Relaxed surfaces of TlCuCd5Mg17S24 (P1)

Miller indices refer to the conventional cell with roughly a = 9.9 Å, b = 9.9 Å, c = 12.7 Å, alpha = 75.0°, beta = 75.0°, gamma = 70.4°. A slab's termination, or an adsorbate's site, needn't be the most stable one. Unless it was free, the lattice is the bulk crystal's, which may come from another functional.

A (001) slab (5 Cd, 1 Cu, 17 Mg, 24 S and 1 Tl atoms), relaxed in r2SCAN:
48
Lattice="9.883 0 0 3.3246 9.303 0 0 0 26.5088" pbc="T T F"
S 4.008 0.943 6.988
S 10.223 6.32 7.259
Mg 8.654 8.417 7.46
Mg 11.456 4.534 8.072
Mg 3.379 1.926 8.982
S 0.861 2.393 9.166
S 3.828 4.441 9.152
S 7.357 7.042 9.292
S 10.399 9.257 9.289
Cd 9.501 0.239 9.42
Cd 6.298 4.833 9.522
Mg 9.806 6.877 9.548
S 3.981 1.05 11.242
Mg 9.727 3.367 11.194
Mg 3.253 5.663 11.201
S 3.996 8.022 11.192
Mg 6.433 1.147 11.28
S 7.297 3.418 11.321
S 10.714 5.577 11.331
Mg 6.462 8.047 11.278
S 10.429 2.149 13.254
Tl 3.12 2.382 13.255
Cu 6.563 4.559 13.255
S 4.222 4.662 13.254
S 7.149 6.806 13.254
Cd 9.644 6.908 13.254
Mg 13.046 9.071 13.254
S 10.615 9.263 13.254
Mg 6.435 1.148 15.228
S 7.297 3.418 15.189
S 10.714 5.577 15.177
Mg 6.464 8.047 15.231
S 3.982 1.05 15.268
Mg 9.727 3.366 15.315
Mg 3.253 5.663 15.308
S 3.996 8.023 15.317
Cd 6.298 4.835 16.987
Mg 9.805 6.874 16.96
Cd 9.504 0.237 17.091
S 7.358 7.042 17.217
S 10.402 9.255 17.217
S 0.862 2.393 17.343
S 3.829 4.441 17.357
Mg 3.38 1.927 17.527
Mg 11.457 4.534 18.437
Mg 8.658 8.419 19.048
S 10.224 6.32 19.249
S 4.012 0.944 19.521

A (011) slab (10 Cd, 2 Cu, 34 Mg, 48 S and 2 Tl atoms), relaxed in r2SCAN with the first 48 atoms held:
96
Lattice="9.883 0 0 0.0207 13.9725 0 0 0 28.6534" pbc="T T F"
S 7.355 0.011 11.307
S 4.162 2.251 11.286
Mg 6.659 2.366 11.343
S 0.76 4.641 11.298
Mg 9.846 7.005 11.329
Cd 6.66 9.241 11.309
S 4.105 9.301 11.298
S 0.888 11.568 11.308
Mg 3.339 11.628 11.294
Cd 0.031 13.956 11.308
Tl 3.337 4.693 11.38
S 7.436 6.86 11.39
Mg 3.306 1.141 13.342
S 7.438 3.611 13.262
Mg 3.36 8.132 13.307
S 0.913 8.155 13.268
Mg 0.052 10.452 13.328
S 4.184 12.827 13.261
Mg 6.638 12.795 13.319
S 0.863 1.193 13.372
Mg 9.849 3.482 13.36
S 4.326 5.848 13.393
Cu 6.646 5.83 13.357
S 7.486 10.5 13.372
S 4.107 2.302 15.331
Cd 6.66 2.351 15.281
S 0.914 4.584 15.326
Mg 3.36 4.628 15.326
S 7.362 6.928 15.26
Cd 9.87 6.957 15.318
S 4.191 9.234 15.327
Mg 6.64 9.231 15.281
Cd 3.333 11.629 15.334
S 7.486 13.896 15.335
Mg 0.052 13.959 15.345
S 0.796 11.622 15.352
Mg 3.336 1.143 17.349
S 0.89 1.178 17.303
Mg 0.056 3.481 17.345
S 4.191 5.826 17.292
Mg 6.64 5.791 17.264
Mg 3.325 8.106 17.308
S 7.486 10.48 17.281
Mg 6.631 12.817 17.349
S 7.489 3.505 17.401
S 0.889 8.156 17.39
Mg 0.1 10.471 17.409
S 4.188 12.806 17.415
S 4.036 2.269 7.156
S 0.832 4.538 7.163
S 7.293 6.905 7.205
S 4.131 9.158 7.184
S 0.744 11.562 7.177
S 7.432 13.828 7.173
Mg 3.143 4.403 7.577
Mg 6.446 9.064 7.646
Mg 9.745 13.704 7.615
Cd 6.418 2.028 7.656
Cd 9.68 6.698 7.667
Cd 3.125 11.334 7.655
S 0.872 1.193 9.221
Mg 3.312 1.158 9.179
Mg 0.027 3.484 9.188
S 4.179 5.853 9.222
Mg 3.321 8.185 9.247
Mg 0.044 10.485 9.24
S 7.48 10.52 9.242
Mg 6.645 12.82 9.239
S 7.473 3.535 9.34
Mg 6.673 5.853 9.307
S 4.192 12.85 9.336
S 0.878 8.178 9.36
S 4.199 2.278 19.349
S 0.814 4.69 19.338
S 7.483 6.898 19.317
S 4.122 9.29 19.345
S 7.465 13.969 19.338
Mg 6.652 2.316 19.416
S 0.908 11.543 19.413
Cd 3.357 4.688 19.474
Mg 0.088 7.051 19.46
Tl 6.718 9.351 19.508
Mg 3.324 11.647 19.464
Cd 0.148 13.937 19.492
Cu 9.773 10.084 20.815
Mg 3.203 0.876 21.048
Mg 9.758 3.246 21.022
Mg 6.457 5.527 21.05
Mg 6.52 12.553 21.031
Mg 3.073 7.906 21.082
S 7.432 3.419 21.427
S 0.78 8.142 21.449
S 4.206 12.732 21.443
S 4.181 5.858 21.549
S 7.648 10.482 21.498
S 0.918 1.197 21.551

A (101) slab (10 Cd, 2 Cu, 34 Mg, 48 S and 2 Tl atoms), relaxed in r2SCAN with the first 48 atoms held:
96
Lattice="9.8792 0 0 -0.0237 13.9731 0 0 0 28.6511" pbc="T T F"
Cd 0.023 0.022 11.307
S 2.563 0.008 11.297
Mg 3.325 2.344 11.31
S 5.772 2.278 11.315
S 9.144 4.662 11.318
S 2.444 6.935 11.317
Tl 3.392 9.333 11.298
Mg 6.589 11.647 11.341
S 9.035 11.594 11.32
Cd 6.591 4.697 11.378
Mg 9.82 7.009 11.355
S 5.91 9.262 11.43
Mg 6.616 1.178 13.33
Mg 0.03 3.517 13.344
S 2.482 3.557 13.268
Cu 6.653 8.162 13.333
S 8.963 8.193 13.277
Mg 9.82 10.449 13.338
Mg 3.311 12.85 13.32
S 5.75 12.849 13.295
S 9.067 1.212 13.387
Mg 3.385 5.841 13.359
S 5.798 5.965 13.388
S 2.444 10.518 13.383
Cd 3.324 2.349 15.334
S 5.863 2.365 15.344
Mg 6.628 4.7 15.271
Cd -0.011 7.028 15.305
S 2.546 7.002 15.342
S 5.798 9.213 15.263
S 2.458 13.924 15.342
Mg 0.03 0.011 15.352
S 9.069 4.608 15.375
Mg 3.385 9.3 15.353
Cd 6.591 11.587 15.35
S 9.143 11.653 15.353
Mg 6.637 1.17 17.331
S 9.076 1.204 17.323
S 5.758 5.884 17.288
Mg 6.629 8.222 17.304
S 2.483 10.522 17.284
Mg 0.035 3.495 17.384
S 2.482 3.537 17.418
Mg 3.276 5.843 17.358
S 9.07 8.179 17.434
Mg 0.031 10.485 17.365
Mg 3.317 12.825 17.362
S 5.765 12.858 17.411
S 5.895 2.263 7.189
S 9.073 4.526 7.187
S 2.567 6.937 7.182
S 5.784 9.189 7.22
S 9.184 11.586 7.18
S 2.484 13.847 7.171
Mg 3.465 9.071 7.578
Mg 0.169 13.74 7.621
Cd 3.513 2.05 7.661
Mg 6.763 4.409 7.652
Cd 0.183 6.697 7.674
Cd 6.803 11.362 7.672
S 9.041 1.212 9.228
Mg 9.871 3.519 9.249
Mg 3.296 5.835 9.215
S 2.424 10.546 9.2
Mg 3.293 12.869 9.228
Mg 6.591 1.187 9.253
S 5.733 5.865 9.254
Mg 6.572 8.156 9.276
Mg 9.826 10.51 9.253
S 2.444 3.548 9.35
S 9.019 8.21 9.363
S 5.732 12.846 9.369
S 5.831 9.371 19.328
S 9.078 11.654 19.349
S 2.575 0.01 19.355
S 5.755 2.289 19.371
S 2.457 6.986 19.358
Mg 6.63 11.7 19.437
Mg 3.242 2.36 19.476
S 9.253 4.617 19.49
Tl 6.715 4.7 19.455
Mg 0.012 7.011 19.476
Cd 3.283 9.401 19.469
Cd 0.025 0.138 19.556
Cu 0.33 3.143 20.876
Mg 3.386 5.528 21.033
Mg 6.795 7.981 21.028
Mg 0.186 10.267 21.047
Mg 6.875 0.937 21.092
Mg 3.525 12.6 21.065
S 2.46 3.429 21.449
S 5.849 12.791 21.448
S 5.727 5.885 21.504
S 9.1 8.143 21.463
S 9.133 1.307 21.59
S 2.484 10.529 21.566
